Relaxed structures from a DFT study of Mg at the coincidence interface of Cu(111) with Al-terminated α-Al2O3(0001)

They can include metastable forms and reference structures, such as a clean host or a free molecule. Learned potentials proposed many of the starting structures, and made any amorphous part.

A periodic cell (Al32Cu94MgO48), relaxed in r2SCAN with the first 29 atoms held:
175
Lattice="8.8491 2.1896 0 -6.3208 6.5688 0 0 0 25.072" pbc="T T T"
O 0.329 1.472 20.946
O -5.209 5.547 20.946
O 1.09 8.306 20.946
O -2.054 2.278 20.986
O 4.766 2.576 20.965
O 2.378 3.343 20.965
O -0.176 3.919 20.971
O -2.837 4.761 20.971
O 4.236 5.027 20.965
O 1.584 5.838 20.986
O -0.777 6.645 20.971
O -3.319 7.209 20.986
Al 1.89 1.812 21.514
Al 6.335 2.918 21.514
Al -1.263 5.108 21.515
Al 3.155 6.215 21.514
Cu -2.489 2.88 23.58
Cu 0.013 2.957 23.582
Cu -3.765 5.079 23.582
Cu 1.279 5.161 23.58
Cu -2.58 7.284 23.58
Cu -0.038 7.289 23.582
Cu 2.517 2.939 23.73
Cu 5.046 2.898 23.73
Cu 3.817 5.109 23.73
Cu 1.235 0.764 23.788
Cu 7.571 2.875 23.788
Cu 2.574 7.307 23.788
Cu -1.263 5.108 23.91
Cu -1.231 2.201 0.644
Cu -3.758 6.53 0.642
Cu 1.255 6.552 0.645
Cu 1.267 2.193 0.687
Cu 3.795 2.169 0.656
Cu 6.332 2.152 0.684
Cu -2.539 4.327 0.684
Cu 0.065 4.358 0.677
Cu 2.551 4.381 0.661
Cu 5.088 4.356 0.657
Cu -6.303 6.555 0.726
Cu -1.261 6.599 0.686
Cu 3.835 6.561 0.683
Cu 0.033 1.437 2.738
Cu 2.557 1.425 2.711
Cu 5.083 1.443 2.737
Cu -1.227 3.625 2.718
Cu 1.308 3.623 2.736
Cu 3.827 3.621 2.716
Cu 6.363 3.619 2.712
Cu -5.017 5.807 2.735
Cu -2.493 5.805 2.718
Cu 0.027 5.81 2.717
Cu 2.56 5.819 2.712
Cu 5.085 5.799 2.739
Cu 1.293 7.996 2.735
Cu 1.315 0.686 4.788
Cu -2.477 2.875 4.784
Cu 0.043 2.877 4.784
Cu 2.576 2.881 4.783
Cu 5.101 2.883 4.787
Cu 7.632 2.88 4.793
Cu -3.742 5.07 4.787
Cu -1.217 5.067 4.785
Cu 1.311 5.073 4.779
Cu 3.837 5.066 4.786
Cu -2.487 7.258 4.779
Cu 0.045 7.256 4.778
Cu 2.574 7.258 4.79
Cu 1.323 2.134 6.836
Cu 3.832 2.142 6.844
Cu 6.378 2.138 6.837
Cu -2.468 4.33 6.841
Cu 0.058 4.313 6.829
Cu 2.592 4.341 6.85
Cu 5.122 4.318 6.85
Cu -6.252 6.52 6.847
Cu -1.204 6.519 6.831
Cu 1.323 6.518 6.849
Cu 3.853 6.519 6.84
Cu -1.209 2.131 6.871
Cu -3.727 6.52 6.864
Cu 0.084 1.387 8.917
Cu 5.086 1.415 8.854
Cu -1.22 3.587 8.908
Cu 1.362 3.593 8.868
Cu 3.864 3.586 8.903
Cu 0.075 5.723 8.866
Cu 5.134 5.749 8.869
Cu -4.981 5.774 8.907
Cu -2.421 5.792 8.912
Cu 2.599 5.8 8.941
Cu 1.359 7.991 8.876
Cu 2.582 1.387 8.959
Cu 6.4 3.56 8.967
Cu 0.04 7.233 10.723
Cu 0.145 2.897 10.835
Cu -3.677 4.956 10.833
Cu 3.898 5.053 10.945
Cu 5.122 2.794 11.013
Cu 2.595 2.858 10.966
Cu 2.61 7.265 11.039
Cu 1.328 0.638 11.067
Cu -2.461 2.825 11.054
Cu 7.699 2.836 11.108
Cu -1.159 5.021 11.051
Cu 1.365 5.043 11.067
Cu -2.438 7.211 11.11
Cu -0.843 2.448 12.842
Cu -3.795 6.012 12.847
Cu 3.797 3.662 12.855
Mg 0.65 6.907 12.993
Al 0.046 0.054 13.634
Al 1.263 4.294 13.633
Al 5.664 5.489 13.624
Al 4.349 1.128 13.653
O 0.737 2.824 14.335
O 5.186 3.98 14.349
O -4.237 4.491 14.303
O 2.791 4.72 14.348
O 0.216 5.534 14.315
O 2.036 7.284 14.311
O -0.371 7.984 14.294
O -1.077 1.153 14.376
O 3.332 2.306 14.374
O -1.636 3.614 14.353
O -2.379 6.171 14.371
O -4.757 6.916 14.391
Al 1.88 1.841 15.33
Al 6.292 2.911 15.29
Al -1.261 5.104 15.289
Al 3.158 6.223 15.272
Al -0.651 2.549 15.634
Al 3.778 3.667 15.639
Al -3.788 5.844 15.639
Al 0.628 6.932 15.664
O 7.291 1.898 16.538
O 4.933 2.578 16.54
O -0.285 4.089 16.541
O 6.699 4.276 16.55
O -2.641 4.769 16.548
O 4.139 5.197 16.539
O 1.783 5.866 16.536
O -0.875 6.471 16.541
O 3.546 7.57 16.535
O 2.872 0.81 16.564
O 0.509 1.492 16.561
O 2.28 3.196 16.558
Al 4.419 1.097 17.469
Al 8.844 2.191 17.46
Al 1.257 4.384 17.469
Al 5.684 5.476 17.464
Al 1.893 1.828 17.923
Al 6.313 2.924 17.908
Al -1.27 5.106 17.909
Al 3.162 6.205 17.902
O -0.981 1.038 18.758
O 3.449 2.133 18.772
O 0.848 3.021 18.765
O -1.779 3.609 18.767
O 5.272 4.114 18.765
O -4.135 4.324 18.758
O 2.646 4.709 18.764
O 0.286 5.416 18.763
O -2.305 6.302 18.768
O -4.936 6.893 18.761
O 2.113 7.393 18.752
O -0.513 7.988 18.756
Al -0.637 2.554 19.806
Al 3.791 3.651 19.814
Al -3.791 5.841 19.805
Al 0.633 6.931 19.803
Al 0 -0.001 20.027
Al 4.432 1.1 20.043
Al 1.265 4.37 20.043
Al 5.68 5.477 20.041

A periodic cell (Al32Cu94MgO48), relaxed in r2SCAN with the first 29 atoms held:
175
Lattice="8.8491 2.1896 0 -6.3208 6.5688 0 0 0 25.072" pbc="T T T"
O 0.329 1.472 20.946
O -5.209 5.547 20.946
O 1.09 8.306 20.946
O -2.054 2.278 20.986
O 4.766 2.576 20.965
O 2.378 3.343 20.965
O -0.176 3.919 20.971
O -2.837 4.761 20.971
O 4.236 5.027 20.965
O 1.584 5.838 20.986
O -0.777 6.645 20.971
O -3.319 7.209 20.986
Al 1.89 1.812 21.514
Al 6.335 2.918 21.514
Al -1.263 5.108 21.515
Al 3.155 6.215 21.514
Cu -2.489 2.88 23.58
Cu 0.013 2.957 23.582
Cu -3.765 5.079 23.582
Cu 1.279 5.161 23.58
Cu -2.58 7.284 23.58
Cu -0.038 7.289 23.582
Cu 2.517 2.939 23.73
Cu 5.046 2.898 23.73
Cu 3.817 5.109 23.73
Cu 1.235 0.764 23.788
Cu 7.571 2.875 23.788
Cu 2.574 7.307 23.788
Cu -1.263 5.108 23.91
Cu -1.248 2.212 0.642
Cu -3.775 6.54 0.642
Cu 1.237 6.564 0.643
Cu 1.249 2.204 0.684
Cu 3.778 2.179 0.655
Cu 6.316 2.162 0.683
Cu -2.557 4.337 0.679
Cu 0.049 4.369 0.68
Cu 2.533 4.393 0.656
Cu 5.072 4.364 0.656
Cu -1.28 6.61 0.68
Cu 3.818 6.572 0.683
Cu 2.53 8.755 0.727
Cu 2.522 1.442 2.708
Cu 0.001 1.457 2.739
Cu 5.049 1.46 2.732
Cu -1.258 3.645 2.713
Cu 1.278 3.643 2.732
Cu 3.793 3.64 2.71
Cu 6.332 3.638 2.708
Cu -5.051 5.826 2.738
Cu -2.527 5.822 2.713
Cu -0.007 5.832 2.714
Cu 2.525 5.84 2.708
Cu 5.053 5.818 2.732
Cu 1.259 8.017 2.738
Cu 1.264 0.714 4.794
Cu -2.521 2.905 4.772
Cu -0.002 2.911 4.781
Cu 2.527 2.906 4.774
Cu 5.055 2.909 4.774
Cu 7.585 2.91 4.795
Cu -3.792 5.095 4.782
Cu -1.266 5.097 4.779
Cu 1.26 5.107 4.772
Cu 3.788 5.096 4.774
Cu -2.538 7.28 4.772
Cu -0.005 7.286 4.782
Cu 2.522 7.288 4.795
Cu 1.258 2.173 6.836
Cu 3.774 2.167 6.819
Cu 6.318 2.176 6.837
Cu -2.529 4.367 6.832
Cu -0.008 4.367 6.831
Cu 2.524 4.38 6.82
Cu 5.065 4.357 6.82
Cu -1.27 6.549 6.832
Cu 3.787 6.556 6.836
Cu -1.264 2.179 6.863
Cu -3.797 6.548 6.863
Cu 1.252 6.558 6.861
Cu 2.524 8.744 6.864
Cu 5.018 1.44 8.844
Cu 3.786 3.629 8.826
Cu 1.276 3.66 8.845
Cu 5.067 5.793 8.844
Cu 0.007 1.433 8.922
Cu 2.504 1.423 8.928
Cu -1.295 3.648 8.911
Cu 6.339 3.624 8.931
Cu -5.075 5.812 8.924
Cu -2.507 5.832 8.915
Cu -0.01 5.789 8.912
Cu 2.514 5.846 8.925
Cu 1.257 8.026 8.925
Cu 0.066 2.973 10.818
Cu -3.77 4.987 10.828
Cu -0.108 7.297 10.822
Cu 2.508 2.93 10.878
Cu 5.03 2.865 10.876
Cu 3.82 5.084 10.868
Cu 1.234 0.698 11.08
Cu -2.539 2.865 11.1
Cu 7.601 2.883 11.085
Cu -1.272 5.083 11.076
Cu 1.286 5.103 11.102
Cu -2.559 7.295 11.097
Cu 2.526 7.303 11.077
Cu -0.809 2.412 12.835
Cu -3.823 6.047 12.837
Cu 0.838 6.848 12.836
Mg 3.794 3.647 12.994
Al -6.319 6.566 13.629
Al -1.857 7.586 13.649
Al -3.113 3.352 13.65
Al 1.182 4.381 13.652
O 3.397 2.25 14.312
O 0.774 2.845 14.315
O 5.202 4.001 14.313
O -4.239 4.473 14.315
O 2.783 4.689 14.314
O -0.324 8.001 14.315
O -1.057 1.16 14.374
O -1.581 3.619 14.38
O 0.185 5.574 14.38
O -2.391 6.126 14.38
O -4.782 6.901 14.373
O 2.051 7.258 14.373
Al 1.907 1.828 15.285
Al 6.312 2.922 15.285
Al -1.263 5.107 15.337
Al 3.162 6.19 15.286
Al -0.623 2.549 15.636
Al -3.798 5.832 15.637
Al 0.632 6.94 15.636
Al 3.794 3.647 15.661
O 2.883 0.806 16.544
O 0.529 1.485 16.548
O 7.298 1.901 16.548
O 4.945 2.575 16.534
O 2.289 3.187 16.534
O 6.71 4.279 16.544
O 4.147 5.181 16.534
O 1.789 5.857 16.545
O 3.554 7.556 16.548
O -0.278 4.082 16.562
O -2.643 4.767 16.562
O -0.868 6.472 16.562
Al -3.158 3.281 17.47
Al 1.266 4.38 17.47
Al -6.32 6.567 17.456
Al -1.897 7.662 17.47
Al 1.896 1.82 17.906
Al 6.326 2.918 17.907
Al -1.263 5.108 17.927
Al 3.16 6.205 17.907
O -0.973 1.04 18.757
O 3.45 2.131 18.762
O 0.857 3.017 18.76
O -1.776 3.608 18.773
O 5.279 4.109 18.763
O -4.134 4.317 18.76
O 2.652 4.704 18.762
O 0.292 5.413 18.773
O -2.305 6.302 18.773
O -4.931 6.89 18.757
O 2.115 7.393 18.757
O -0.512 7.989 18.76
Al -0.633 2.553 19.805
Al 3.793 3.648 19.813
Al -3.791 5.84 19.806
Al 0.635 6.931 19.806
Al 4.432 1.1 20.043
Al 1.267 4.37 20.043
Al 5.681 5.476 20.043
Al -6.32 6.568 20.026

A periodic cell (Al32Cu95MgO48), relaxed in r2SCAN with the first 29 atoms held:
176
Lattice="8.8491 2.1896 0 -6.3208 6.5688 0 0 0 25.072" pbc="T T T"
O 0.329 1.472 20.946
O -5.209 5.547 20.946
O 1.09 8.306 20.946
O -2.054 2.278 20.986
O 4.766 2.576 20.965
O 2.378 3.343 20.965
O -0.176 3.919 20.971
O -2.837 4.761 20.971
O 4.236 5.027 20.965
O 1.584 5.838 20.986
O -0.777 6.645 20.971
O -3.319 7.209 20.986
Al 1.89 1.812 21.514
Al 6.335 2.918 21.514
Al -1.263 5.108 21.515
Al 3.155 6.215 21.514
Cu -2.489 2.88 23.58
Cu 0.013 2.957 23.582
Cu -3.765 5.079 23.582
Cu 1.279 5.161 23.58
Cu -2.58 7.284 23.58
Cu -0.038 7.289 23.582
Cu 2.517 2.939 23.73
Cu 5.046 2.898 23.73
Cu 3.817 5.109 23.73
Cu 1.235 0.764 23.788
Cu 7.571 2.875 23.788
Cu 2.574 7.307 23.788
Cu -1.263 5.108 23.91
Cu -1.247 2.206 0.637
Cu 3.779 2.171 0.647
Cu 2.533 4.385 0.649
Cu 5.072 4.357 0.649
Cu -3.775 6.532 0.633
Cu 1.237 6.557 0.637
Cu 1.249 2.199 0.679
Cu 6.316 2.155 0.677
Cu -2.557 4.329 0.672
Cu 0.05 4.362 0.674
Cu -1.279 6.603 0.677
Cu 3.818 6.564 0.677
Cu 2.53 8.749 0.72
Cu 0 1.446 2.725
Cu 2.524 1.428 2.692
Cu 5.051 1.447 2.722
Cu -1.257 3.635 2.701
Cu 1.278 3.631 2.722
Cu 3.794 3.625 2.693
Cu 6.332 3.627 2.695
Cu -5.051 5.813 2.721
Cu -2.526 5.809 2.7
Cu -0.005 5.82 2.706
Cu 2.525 5.825 2.695
Cu 5.053 5.804 2.718
Cu 1.259 8.005 2.724
Cu 3.79 5.069 4.749
Cu 1.264 0.694 4.766
Cu -2.52 2.89 4.752
Cu -0.003 2.894 4.762
Cu 2.53 2.884 4.753
Cu 5.058 2.888 4.756
Cu 7.583 2.894 4.776
Cu -3.791 5.074 4.758
Cu -1.265 5.082 4.764
Cu 1.262 5.087 4.761
Cu -2.534 7.261 4.753
Cu -0.001 7.267 4.77
Cu 2.522 7.266 4.768
Cu 1.257 2.147 6.799
Cu 3.781 2.142 6.798
Cu -1.268 2.158 6.84
Cu 6.319 2.152 6.827
Cu -2.525 4.348 6.811
Cu -0.009 4.343 6.811
Cu 2.528 4.346 6.799
Cu 5.075 4.329 6.79
Cu -3.795 6.521 6.822
Cu -1.263 6.534 6.818
Cu 1.258 6.53 6.847
Cu 3.786 6.514 6.79
Cu 2.519 8.714 6.818
Cu 1.269 3.623 8.815
Cu 3.818 3.61 8.798
Cu -5.083 5.752 8.828
Cu 5.071 5.756 8.801
Cu 0 1.395 8.858
Cu 2.508 1.402 8.874
Cu 5.018 1.426 8.851
Cu -1.286 3.614 8.899
Cu 6.346 3.588 8.932
Cu -2.501 5.815 8.881
Cu -0.01 5.756 8.89
Cu 2.513 5.793 8.904
Cu 1.259 7.99 8.904
Cu -3.787 4.962 10.743
Cu 0.097 2.88 10.81
Cu 2.576 2.97 10.791
Cu -0.121 7.245 10.803
Cu 1.236 0.549 10.891
Cu 5.057 2.838 10.937
Cu 3.823 5.087 10.861
Cu -2.552 2.848 11.04
Cu 2.493 7.237 11.033
Cu 7.616 2.831 11.085
Cu -1.287 5.026 11.058
Cu 1.254 5.063 11.092
Cu -2.569 7.261 11.082
Cu -0.947 2.401 12.792
Cu 3.834 3.738 12.789
Cu -3.699 5.885 12.805
Cu 0.832 6.852 12.816
Mg 1.88 1.865 12.875
Al -3.168 3.299 13.635
Al 1.256 4.467 13.64
Al -1.81 7.623 13.603
Al 2.461 8.718 13.602
O 1.509 0.408 14.283
O 3.334 2.213 14.277
O 0.841 2.873 14.266
O -4.224 4.497 14.318
O -0.303 8.005 14.327
O -1.049 1.171 14.39
O -1.61 3.612 14.367
O 5.19 3.973 14.352
O 2.82 4.706 14.363
O 0.186 5.574 14.392
O -2.382 6.174 14.389
O 2.051 7.24 14.39
Al 6.311 2.916 15.303
Al -1.267 5.107 15.319
Al 3.178 6.206 15.308
Al 1.896 1.834 15.407
Al -0.654 2.555 15.628
Al 3.8 3.668 15.621
Al -3.777 5.833 15.627
Al 0.632 6.935 15.647
O 4.928 2.57 16.527
O -0.27 4.078 16.542
O 4.151 5.192 16.547
O 3.562 7.584 16.531
O 2.872 0.798 16.557
O 0.513 1.501 16.554
O 7.296 1.901 16.557
O 2.304 3.194 16.553
O 6.704 4.278 16.555
O -2.637 4.767 16.557
O 1.795 5.866 16.561
O -0.87 6.469 16.567
Al 4.428 1.095 17.475
Al 8.846 2.189 17.465
Al -3.158 3.285 17.477
Al 1.265 4.387 17.475
Al 6.322 2.921 17.915
Al -1.265 5.112 17.923
Al 3.162 6.202 17.917
Al 1.897 1.828 17.958
O -0.972 1.042 18.759
O 3.455 2.133 18.77
O 0.85 3.023 18.764
O -1.775 3.611 18.769
O 5.277 4.112 18.766
O -4.132 4.323 18.761
O 2.65 4.702 18.769
O 0.291 5.414 18.77
O -2.308 6.305 18.771
O -4.933 6.891 18.761
O 2.118 7.395 18.757
O -0.512 7.99 18.761
Al -0.637 2.555 19.814
Al 3.795 3.651 19.823
Al -3.789 5.839 19.814
Al 0.635 6.931 19.81
Al 4.434 1.099 20.049
Al 1.267 4.371 20.05
Al 5.681 5.477 20.047
Al 2.528 8.757 20.033

A periodic cell (Al32Cu94MgO48), relaxed in r2SCAN with the first 29 atoms held:
175
Lattice="8.8491 2.1896 0 -6.3208 6.5688 0 0 0 25.072" pbc="T T T"
O 0.329 1.472 20.946
O -5.209 5.547 20.946
O 1.09 8.306 20.946
O -2.054 2.278 20.986
O 4.766 2.576 20.965
O 2.378 3.343 20.965
O -0.176 3.919 20.971
O -2.837 4.761 20.971
O 4.236 5.027 20.965
O 1.584 5.838 20.986
O -0.777 6.645 20.971
O -3.319 7.209 20.986
Al 1.89 1.812 21.514
Al 6.335 2.918 21.514
Al -1.263 5.108 21.515
Al 3.155 6.215 21.514
Cu -2.489 2.88 23.58
Cu 0.013 2.957 23.582
Cu -3.765 5.079 23.582
Cu 1.279 5.161 23.58
Cu -2.58 7.284 23.58
Cu -0.038 7.289 23.582
Cu 2.517 2.939 23.73
Cu 5.046 2.898 23.73
Cu 3.817 5.109 23.73
Cu 1.235 0.764 23.788
Cu 7.571 2.875 23.788
Cu 2.574 7.307 23.788
Cu -1.263 5.108 23.91
Cu -1.249 2.213 0.649
Cu -3.775 6.542 0.649
Cu 1.238 6.565 0.65
Cu 1.25 2.205 0.691
Cu 3.779 2.181 0.663
Cu 6.316 2.164 0.691
Cu -2.556 4.34 0.687
Cu 0.048 4.37 0.687
Cu 2.534 4.393 0.663
Cu 5.072 4.366 0.663
Cu -6.319 6.567 0.732
Cu -1.279 6.61 0.687
Cu 3.818 6.573 0.691
Cu 2.523 1.446 2.722
Cu 0 1.459 2.748
Cu 5.049 1.463 2.746
Cu -1.259 3.647 2.726
Cu 1.277 3.645 2.745
Cu 3.793 3.643 2.725
Cu 6.331 3.64 2.722
Cu -5.051 5.83 2.748
Cu -2.526 5.827 2.725
Cu -0.006 5.834 2.726
Cu 2.526 5.841 2.722
Cu 5.053 5.821 2.745
Cu 1.26 8.019 2.747
Cu 1.261 0.719 4.81
Cu -2.525 2.907 4.792
Cu -0.003 2.912 4.796
Cu 2.528 2.911 4.796
Cu 5.054 2.913 4.796
Cu 7.586 2.912 4.81
Cu -3.793 5.102 4.796
Cu -1.266 5.101 4.796
Cu 1.263 5.109 4.793
Cu 3.789 5.1 4.796
Cu -2.537 7.288 4.793
Cu -0.002 7.29 4.796
Cu 2.525 7.294 4.81
Cu -2.536 4.375 6.846
Cu -0.006 4.364 6.847
Cu -1.263 6.56 6.847
Cu -1.271 2.177 6.878
Cu 1.256 2.178 6.859
Cu 3.774 2.179 6.856
Cu 6.32 2.179 6.859
Cu 2.53 4.382 6.857
Cu 5.059 4.359 6.856
Cu -3.8 6.562 6.878
Cu 1.263 6.561 6.877
Cu 3.787 6.565 6.858
Cu 2.524 8.75 6.895
Cu 5.023 1.448 8.88
Cu 3.787 3.635 8.906
Cu -1.309 3.66 8.91
Cu 1.276 3.661 8.881
Cu -2.493 5.848 8.912
Cu -0.006 5.779 8.911
Cu 5.064 5.801 8.88
Cu 2.499 1.45 8.964
Cu -0.011 1.452 8.953
Cu 6.325 3.614 8.966
Cu -5.054 5.828 8.954
Cu 2.537 5.846 8.962
Cu 1.257 8.008 8.954
Cu 0.027 3.062 10.843
Cu -3.678 4.989 10.848
Cu -0.155 7.232 10.845
Cu 5.021 2.836 10.977
Cu 2.481 2.965 10.979
Cu 3.861 5.101 10.972
Cu 1.198 0.752 11.08
Cu 7.579 2.835 11.081
Cu -2.505 2.854 11.073
Cu 1.29 5.145 11.074
Cu -2.591 7.285 11.071
Cu 2.587 7.319 11.077
Mg -1.265 5.102 12.518
Cu -0.807 2.306 12.812
Cu -3.915 6.1 12.813
Cu 0.925 6.901 12.812
Cu 3.791 3.645 12.855
Al 4.468 1.183 13.587
Al 1.323 4.293 13.589
Al 5.588 5.462 13.587
Al 2.529 8.755 13.635
O -1.648 3.68 14.192
O 0.164 5.486 14.195
O -2.307 6.152 14.194
O 0.759 2.84 14.34
O -4.237 4.487 14.34
O -0.313 7.99 14.34
O -1.056 1.162 14.396
O 3.367 2.27 14.365
O 5.198 3.965 14.365
O 2.815 4.703 14.366
O -4.782 6.898 14.395
O 2.048 7.257 14.395
Al 1.901 1.83 15.309
Al 6.312 2.916 15.309
Al -1.264 5.106 15.303
Al 3.166 6.194 15.309
Al -0.612 2.536 15.623
Al 3.793 3.647 15.643
Al -3.814 5.828 15.623
Al 0.637 6.955 15.623
O 2.896 0.788 16.528
O -0.284 4.086 16.51
O 6.717 4.299 16.527
O -2.637 4.769 16.51
O 1.766 5.854 16.528
O -0.869 6.465 16.511
O 0.53 1.482 16.561
O 7.299 1.903 16.561
O 4.948 2.58 16.556
O 2.292 3.18 16.556
O 4.139 5.181 16.556
O 3.55 7.556 16.56
Al -3.159 3.284 17.462
Al 1.263 4.377 17.462
Al -1.894 7.66 17.462
Al 2.529 8.756 17.469
Al 1.897 1.824 17.916
Al 6.321 2.917 17.916
Al -1.263 5.107 17.912
Al 3.163 6.202 17.916
O -0.976 1.04 18.759
O 3.452 2.127 18.765
O 0.848 3.021 18.755
O -1.775 3.611 18.755
O 5.281 4.113 18.765
O -4.126 4.323 18.755
O 2.647 4.704 18.764
O 0.289 5.413 18.755
O -2.304 6.299 18.755
O -4.93 6.892 18.759
O 2.116 7.39 18.759
O -0.512 7.979 18.756
Al -0.635 2.554 19.808
Al 3.793 3.648 19.817
Al -3.79 5.841 19.809
Al 0.635 6.929 19.809
Al 4.433 1.1 20.043
Al 1.266 4.369 20.043
Al 5.681 5.476 20.044
Al -6.32 6.568 20.032

A periodic cell (Al32Cu95MgO48), relaxed in r2SCAN with the first 29 atoms held:
176
Lattice="8.8491 2.1896 0 -6.3208 6.5688 0 0 0 25.072" pbc="T T T"
O 0.329 1.472 20.946
O -5.209 5.547 20.946
O 1.09 8.306 20.946
O -2.054 2.278 20.986
O 4.766 2.576 20.965
O 2.378 3.343 20.965
O -0.176 3.919 20.971
O -2.837 4.761 20.971
O 4.236 5.027 20.965
O 1.584 5.838 20.986
O -0.777 6.645 20.971
O -3.319 7.209 20.986
Al 1.89 1.812 21.514
Al 6.335 2.918 21.514
Al -1.263 5.108 21.515
Al 3.155 6.215 21.514
Cu -2.489 2.88 23.58
Cu 0.013 2.957 23.582
Cu -3.765 5.079 23.582
Cu 1.279 5.161 23.58
Cu -2.58 7.284 23.58
Cu -0.038 7.289 23.582
Cu 2.517 2.939 23.73
Cu 5.046 2.898 23.73
Cu 3.817 5.109 23.73
Cu 1.235 0.764 23.788
Cu 7.571 2.875 23.788
Cu 2.574 7.307 23.788
Cu -1.263 5.108 23.91
Cu -1.252 2.211 0.631
Cu -3.774 6.541 0.632
Cu 1.237 6.56 0.632
Cu 1.247 2.203 0.675
Cu 3.777 2.181 0.651
Cu 6.316 2.16 0.675
Cu -2.561 4.336 0.668
Cu 0.051 4.365 0.669
Cu 2.534 4.391 0.652
Cu 5.07 4.362 0.651
Cu -1.28 6.612 0.67
Cu 3.818 6.572 0.675
Cu 2.529 8.754 0.714
Cu 2.519 1.446 2.695
Cu -0.007 1.455 2.714
Cu 5.049 1.461 2.719
Cu -1.263 3.642 2.689
Cu 1.277 3.64 2.719
Cu 3.792 3.639 2.711
Cu 6.326 3.633 2.694
Cu -5.05 5.831 2.714
Cu -2.527 5.825 2.69
Cu -0.005 5.829 2.69
Cu 2.53 5.837 2.695
Cu 5.049 5.817 2.718
Cu 1.261 8.009 2.713
Cu -2.531 2.893 4.742
Cu -0.01 2.902 4.744
Cu -3.796 5.102 4.745
Cu -1.268 5.094 4.734
Cu 1.271 5.102 4.743
Cu -2.543 7.289 4.743
Cu 0.002 7.28 4.746
Cu 1.25 0.725 4.762
Cu 2.524 2.908 4.776
Cu 5.051 2.903 4.776
Cu 7.578 2.89 4.76
Cu 3.792 5.094 4.775
Cu 2.538 7.289 4.762
Cu -1.279 2.133 6.791
Cu 1.243 2.182 6.826
Cu 3.766 2.171 6.833
Cu 6.313 2.154 6.826
Cu 5.062 4.345 6.833
Cu -2.543 4.358 6.757
Cu 0.002 4.356 6.756
Cu 2.532 4.379 6.833
Cu -3.828 6.576 6.795
Cu -1.271 6.56 6.759
Cu 1.292 6.563 6.795
Cu 3.801 6.559 6.825
Cu 2.522 8.739 6.838
Cu -1.289 3.571 8.727
Cu 0.043 5.826 8.735
Cu -2.573 5.859 8.736
Cu -0.013 1.422 8.895
Cu 5.009 1.431 8.852
Cu 2.485 1.452 8.939
Cu 3.784 3.627 8.886
Cu 6.318 3.59 8.942
Cu 1.272 3.667 8.853
Cu -5.073 5.826 8.898
Cu 2.547 5.84 8.935
Cu 5.075 5.787 8.852
Cu 1.267 8.008 8.9
Cu -1.276 5.07 10.529
Cu 0.015 2.982 10.787
Cu -3.731 5.016 10.8
Cu -0.105 7.237 10.794
Cu 5.026 2.834 10.964
Cu 2.486 2.938 10.965
Cu 3.839 5.092 10.951
Cu 2.58 7.302 11.044
Cu 1.199 0.738 11.051
Cu 7.574 2.824 11.057
Cu -2.513 2.877 11.076
Cu 1.253 5.113 11.082
Cu -2.562 7.254 11.072
Cu -0.79 2.284 12.793
Cu 3.791 3.646 12.842
Cu -3.945 6.085 12.798
Cu 0.934 6.936 12.794
Mg -1.26 5.112 12.858
Al 4.446 1.197 13.608
Al 1.344 4.308 13.613
Al 5.591 5.438 13.61
Al -6.319 6.568 13.644
O 0.753 2.851 14.339
O -1.658 3.681 14.261
O -4.224 4.489 14.339
O 0.172 5.479 14.267
O -2.301 6.165 14.263
O -0.318 7.983 14.339
O -1.058 1.165 14.401
O 3.353 2.283 14.377
O 5.196 3.948 14.378
O 2.833 4.713 14.378
O -4.779 6.901 14.4
O 2.049 7.256 14.398
Al 1.892 1.835 15.316
Al 6.314 2.907 15.317
Al 3.175 6.202 15.316
Al -1.263 5.108 15.397
Al -0.62 2.539 15.627
Al -3.809 5.837 15.627
Al 0.641 6.948 15.626
Al 3.794 3.648 15.653
O 2.894 0.795 16.538
O -0.287 4.075 16.549
O 6.715 4.296 16.538
O -2.645 4.778 16.548
O 1.772 5.854 16.538
O -0.858 6.47 16.549
O 0.526 1.485 16.562
O 7.301 1.899 16.562
O 4.948 2.577 16.563
O 2.289 3.184 16.562
O 4.145 5.184 16.562
O 3.554 7.559 16.562
Al 4.424 1.095 17.476
Al 1.267 4.378 17.475
Al 5.689 5.471 17.475
Al -6.32 6.568 17.471
Al 1.896 1.825 17.921
Al 6.321 2.916 17.921
Al 3.164 6.203 17.921
Al -1.263 5.108 17.955
O -0.975 1.04 18.761
O 3.451 2.129 18.769
O 0.85 3.02 18.763
O -1.776 3.607 18.77
O 5.281 4.112 18.769
O -4.128 4.322 18.763
O 2.649 4.705 18.769
O 0.294 5.414 18.77
O -2.307 6.303 18.77
O -4.93 6.892 18.761
O 2.116 7.392 18.761
O -0.511 7.982 18.764
Al -0.634 2.552 19.814
Al 3.793 3.648 19.82
Al -3.792 5.841 19.814
Al 0.636 6.932 19.814
Al 4.433 1.101 20.05
Al 1.268 4.369 20.05
Al 5.68 5.476 20.05
Al -6.32 6.568 20.033
